Relaxed crystal structures

FrCaI3 (Pnma), relaxed in r2SCAN+rVV10:
{"group": "Pnma", "cell": {"a": 8.628, "b": 12.293, "c": 8.567}, "sites": [["Fr", "4c", 0.0382, 0.25, 0.9901], ["Ca", "4b", 0, 0, 0.5], ["I", "4c", 0.5031, 0.25, 0.0449], ["I", "8d", 0.2878, 0.0228, 0.7119]]}

FrCaI3 (P63/mmc), relaxed in r2SCAN+rVV10:
{"group": "P6_3/mmc", "cell": {"a": 8.396, "c": 7.419}, "sites": [["Fr", "2d", "1/3", "2/3", 0.75], ["Ca", "2a", 0, 0, 0], ["I", "6h", 0.1708, 0.3416, 0.25]]}

FrCaI3 (Pnma), relaxed in r2SCAN+rVV10:
{"group": "Pnma", "cell": {"a": 10.624, "b": 4.672, "c": 17.77}, "sites": [["Fr", "4c", 0.0735, 0.25, 0.1719], ["Ca", "4c", 0.3406, 0.25, 0.9422], ["I", "4c", 0.2129, 0.25, 0.7892], ["I", "4c", 0.3297, 0.25, 0.5015], ["I", "4c", 0.47, 0.25, 0.1038]]}

FrCaI3 (Cmcm), relaxed in r2SCAN+rVV10:
{"group": "Cmcm", "cell": {"a": 4.614, "b": 15.625, "c": 12.189}, "sites": [["Fr", "4c", 0, 0.2519, 0.25], ["Ca", "4a", 0, 0, 0], ["I", "4c", 0, 0.9563, 0.25], ["I", "8f", 0, 0.6335, 0.4621]]}

FrCaI3 (P63/mmc), relaxed in r2SCAN+rVV10:
{"group": "P6_3/mmc", "cell": {"a": 8.536, "c": 14.529}, "sites": [["Fr", "2a", 0, 0, 0], ["Fr", "2c", "1/3", "2/3", 0.25], ["Ca", "4f", "1/3", "2/3", 0.6222], ["I", "6g", 0.5, 0, 0], ["I", "6h", 0.8357, 0.6714, 0.25]]}
